Relaxed structures: Pmc21 ScAlN2(110) [wurtzite (10-10)] on P21/m TiS3(001)

1 cell of ScAlN2(110) on 2 of TiS3(001), with [001] along [100]; the film is strained by +1.1% and +0.3% in the plane and −0.7% along its normal. The learned potential PET-MAD placed the film on the substrate, for up to three pairs of terminations. DFT then relaxed up to 6 Å on each side of the interface, with the rest of the substrate held and the rest of the film rigid, and the same atoms of each slab alone.

The interface (14 Al, 28 N, 36 S, 14 Sc and 12 Ti atoms), relaxed in r2SCAN+rVV10:
104
Lattice="0 4.9879 0 -6.8057 0 0 0 0 57.6" pbc="T T F"
S -5.961 1.92 6.813
S -2.558 1.92 6.813
S -5.95 4.876 6.809
S -2.547 4.876 6.809
Ti -4.253 0.905 8.309
Ti -0.851 0.905 8.309
S -4.253 3.399 9.209
S -0.85 3.399 9.209
S -5.954 0.9 10.072
S -2.551 0.9 10.072
Ti -5.955 3.394 10.968
Ti -2.552 3.394 10.968
S -4.253 2.369 12.457
S -0.851 2.369 12.457
S -4.253 4.398 12.484
S -0.851 4.398 12.484
S -5.955 1.03 15.519
S -2.552 1.03 15.519
S -5.955 3.06 15.546
S -2.552 3.06 15.546
Ti -4.253 2.034 17.035
Ti -0.851 2.034 17.035
S -4.253 4.532 17.932
S -0.851 4.532 17.932
S -5.955 2.034 18.808
S -2.552 2.034 18.808
Ti -5.955 4.531 19.705
Ti -2.552 4.531 19.705
S -4.253 0.547 21.221
S -0.851 0.547 21.221
S -4.253 3.506 21.194
S -0.851 3.506 21.194
S -5.955 2.167 24.256
S -2.552 2.167 24.256
S -5.955 4.196 24.283
S -2.552 4.196 24.283
Ti -4.253 3.171 25.772
Ti -0.851 3.171 25.772
S -4.255 0.678 26.66
S -0.856 0.671 26.667
S -5.951 3.152 27.547
S -2.559 3.154 27.549
Ti -5.956 0.651 28.425
Ti -2.581 0.662 28.436
S -4.312 4.532 29.818
S -0.92 4.612 29.863
S -0.786 1.671 29.966
S -4.161 1.555 30.176
Sc -0.067 1.824 32.553
N -3.296 3.707 32.648
N -0.125 3.799 32.801
Al -3.429 1.933 32.876
N -1.837 1.214 33.419
Sc -5.061 4.253 33.522
Al -1.773 4.311 33.512
N -5.07 1.428 33.598
Sc -1.729 1.766 35.436
N -1.813 3.914 35.445
Al -5.079 1.865 35.498
N -4.963 3.738 35.532
N -3.51 1.248 36.316
N -6.704 1.432 36.448
Sc -6.74 4.25 36.405
Al -3.427 4.346 36.39
Sc -3.402 1.767 38.296
Al -6.72 1.858 38.342
N -3.445 3.926 38.276
N -6.623 3.745 38.402
N -5.17 1.235 39.195
N -1.548 1.448 39.321
Al -5.069 4.345 39.257
Sc -1.587 4.264 39.3
Sc -5.034 1.767 41.173
Al -1.546 1.858 41.219
N -5.076 3.926 41.153
N -1.449 3.745 41.279
N -6.801 1.235 42.072
Al -6.7 4.345 42.133
N -3.179 1.448 42.198
Sc -3.219 4.264 42.177
N -6.708 3.926 44.03
Sc -6.665 1.767 44.05
Al -3.177 1.858 44.096
N -3.08 3.745 44.156
N -1.627 1.235 44.949
Al -1.526 4.345 45.011
N -4.811 1.448 45.075
Sc -4.85 4.264 45.054
Sc -1.513 1.756 46.936
N -1.555 3.924 46.894
Al -4.826 1.843 46.97
N -4.739 3.737 47.044
N -3.285 1.24 47.837
Al -3.163 4.357 47.846
N -6.449 1.415 47.914
Sc -6.533 4.253 47.888
N -3.15 3.931 49.761
Al -6.473 1.796 49.871
Sc -3.168 1.756 49.859
N -6.418 3.7 49.912
Al -4.825 4.456 50.355
N -1.305 1.299 50.647
N -4.928 1.204 50.714
Sc -1.357 4.316 50.821

The strained slab of Pmc21 ScAlN2(110) [wurtzite (10-10)] alone (14 Al, 28 N and 14 Sc atoms), relaxed in r2SCAN+rVV10:
56
Lattice="0 4.9879 0 -6.8057 0 0 0 0 32" pbc="T T F"
Sc -0.106 1.786 6.856
N -3.344 3.657 6.973
N -0.168 3.744 7.05
Al -3.447 1.919 7.319
N -1.848 1.165 7.758
Sc -5.109 4.206 7.819
Al -1.801 4.254 7.811
N -5.122 1.385 7.914
Sc -1.731 1.72 9.776
Al -5.105 1.824 9.827
N -4.986 3.696 9.841
N -1.821 3.866 9.764
N -3.529 1.206 10.63
Sc -6.755 4.208 10.731
Al -3.443 4.3 10.702
N -6.715 1.387 10.781
Sc -3.421 1.725 12.619
N -3.463 3.884 12.599
Al -6.739 1.816 12.665
N -6.642 3.703 12.725
N -5.189 1.194 13.518
N -1.567 1.406 13.644
Sc -1.606 4.223 13.623
Al -5.088 4.303 13.579
Sc -5.053 1.725 15.496
Al -1.564 1.816 15.542
N -5.095 3.884 15.476
N -1.468 3.703 15.602
N -0.015 1.194 16.395
N -3.198 1.406 16.521
Sc -3.238 4.223 16.5
Al -6.719 4.303 16.456
Sc -6.684 1.725 18.373
Al -3.196 1.816 18.419
N -6.726 3.884 18.353
N -3.099 3.703 18.479
N -1.646 1.194 19.272
Al -1.545 4.303 19.334
N -4.83 1.406 19.398
Sc -4.869 4.223 19.377
N -1.574 3.882 21.217
Sc -1.532 1.715 21.259
Al -4.845 1.801 21.293
N -4.757 3.696 21.367
N -3.304 1.198 22.16
N -6.468 1.373 22.238
Sc -6.552 4.212 22.211
Al -3.182 4.316 22.169
N -3.169 3.889 24.084
Sc -3.187 1.714 24.182
Al -6.492 1.754 24.194
N -6.437 3.658 24.235
Al -4.844 4.415 24.678
N -4.947 1.162 25.037
N -1.324 1.257 24.97
Sc -1.376 4.274 25.144
